Relaxed point defects in NbCoAl (Pnma)

Each is one defect in a periodic cell, named by the atoms that it adds and removes. Nearby atoms may have rearranged, and its site needn't be the most stable one. Unless it was free, the lattice is the bulk crystal's, which may come from another functional.

One Nb vacancy (Al16Co16Nb15, net moment 0.9 μB), relaxed in r2SCAN:
47
Lattice="-6.2349 0 6.9902 6.2349 0 6.9902 6.2349 8.0997 0" pbc="T T T"
Nb 3.298 3.043 1.156
Nb 6.473 6.88 2.152
Co 4.83 5.019 2.753
Al 2.346 5.068 2.947
Al 2.127 1.013 3.042
Co -0.671 1.013 3.109
Al 4.073 2.991 3.926
Al 4.157 7.082 3.888
Co 1.585 3.135 4.105
Co 7.819 6.991 4.105
Nb 6.238 4.98 4.653
Nb 0.003 5.145 4.653
Nb 3.081 5.003 5.673
Nb -3.153 1.013 5.752
Nb 3.108 1.013 5.757
Co -1.601 3.047 6.234
Co 4.634 7.078 6.234
Co 4.71 3.003 6.29
Co 10.945 7.123 6.29
Al 0.919 2.995 6.397
Al 7.22 3.012 6.412
Al 0.985 7.114 6.412
Al 7.154 7.131 6.397
Al -0.774 1.013 7.333
Al -0.824 5.033 7.37
Al 5.411 5.093 7.37
Al 5.387 1.013 7.575
Co 1.698 5.065 7.585
Co 7.933 5.06 7.585
Co -4.565 1.013 7.663
Co 1.752 1.013 7.669
Nb 3.239 3.133 8.137
Nb 9.474 6.993 8.137
Nb 3.298 7.083 8.146
Nb 6.473 3.246 9.142
Nb 0.169 3.022 9.189
Nb 6.404 7.103 9.189
Co -1.391 1.013 9.724
Co 4.83 5.107 9.744
Al 2.346 5.058 9.937
Al 2.479 1.013 9.954
Al 4.157 3.044 10.879
Al 4.073 7.135 10.916
Co 1.623 3.009 11.049
Co 7.858 7.116 11.049
Nb 0.025 1.013 11.64
Nb 3.081 5.123 12.663

One Co vacancy (Al16Co15Nb16, net moment 1.4 μB), relaxed in r2SCAN:
47
Lattice="-6.2349 0 6.9902 6.2349 0 6.9902 6.2349 8.0997 0" pbc="T T T"
Nb 3.207 3.204 1.367
Al 1.592 1.012 2.2
Nb 6.131 6.881 2.262
Co -1.519 1.012 2.757
Co 4.605 5.072 2.855
Al 2.117 5.107 3.053
Co 1.609 2.854 3.987
Al 3.882 7.163 4.03
Co 7.844 7.271 3.987
Al 4.133 3.054 4.077
Nb -0.139 1.012 4.64
Nb -0.136 4.984 4.748
Nb 6.099 5.141 4.748
Nb 3.002 1.012 5.67
Nb 3.011 5.085 5.78
Nb -3.321 1.012 6.076
Co -1.665 3.009 6.352
Al 0.88 2.975 6.414
Co 4.656 3.046 6.398
Co 4.57 7.116 6.352
Al 7.115 7.15 6.414
Co 10.891 7.079 6.398
Al 7.149 3.021 6.615
Al 0.914 7.104 6.615
Al 5.354 1.012 7.467
Al -0.938 5 7.455
Al 5.297 5.125 7.455
Al -0.948 1.012 7.57
Co 1.585 1.012 7.681
Co 1.544 4.98 7.66
Co 7.779 5.144 7.66
Nb 3.146 3.041 8.182
Nb 9.381 7.084 8.182
Nb 3.207 6.921 8.357
Nb 0.085 3.062 9.236
Nb 6.32 7.063 9.236
Nb 6.131 3.244 9.252
Co -2.259 1.012 9.769
Co 4.605 5.053 9.846
Al 2.117 5.017 10.043
Al 2.171 1.012 10.058
Al 3.882 2.962 11.02
Al 4.133 7.071 11.067
Co 1.354 3.042 11.235
Co 7.589 7.082 11.235
Nb -0.086 1.012 11.749
Nb 3.011 5.039 12.77

One Al vacancy (Al15Co16Nb16, net moment 0.4 μB), relaxed in r2SCAN:
47
Lattice="-6.2349 0 6.9902 6.2349 0 6.9902 6.2349 8.0997 0" pbc="T T T"
Nb 3.163 3.06 1.105
Nb 6.356 7.035 2.111
Co 4.619 5.059 2.744
Al 2.127 5.063 2.945
Al 2.174 1.012 2.969
Al 3.913 2.966 3.906
Al 4.2 7.095 3.963
Co 1.378 3.051 4.127
Co 7.612 7.074 4.127
Nb 6.119 4.976 4.634
Nb -0.116 5.149 4.634
Nb -0.042 1.012 4.713
Nb -3.101 1.012 5.676
Nb 3.063 5.057 5.652
Nb 2.975 1.012 5.945
Co 4.625 3.013 6.215
Co 10.86 7.112 6.215
Al 7.177 2.944 6.265
Co -1.526 2.999 6.304
Co 4.709 7.125 6.304
Al 0.942 7.18 6.265
Al 0.977 2.993 6.514
Al 7.212 7.132 6.514
Al 5.321 5.007 7.332
Al -0.914 5.117 7.332
Co -0.696 1.012 7.385
Al 5.32 1.012 7.465
Co 7.803 4.973 7.531
Co 1.568 5.152 7.531
Co -4.62 1.012 7.603
Nb 3.163 7.064 8.095
Nb 3.271 3.199 8.232
Nb 9.506 6.926 8.232
Al 1.547 1.012 8.808
Nb 6.356 3.089 9.101
Nb -0.07 3.242 9.102
Nb 6.165 6.883 9.102
Co -1.538 1.012 9.549
Co 3.93 1.012 9.646
Co 4.619 5.066 9.734
Al 2.127 5.062 9.935
Co 1.696 2.683 10.79
Co 7.931 7.442 10.79
Al 3.913 7.158 10.896
Al 4.2 3.03 10.953
Nb -0.162 1.012 11.464
Nb 3.063 5.068 12.642
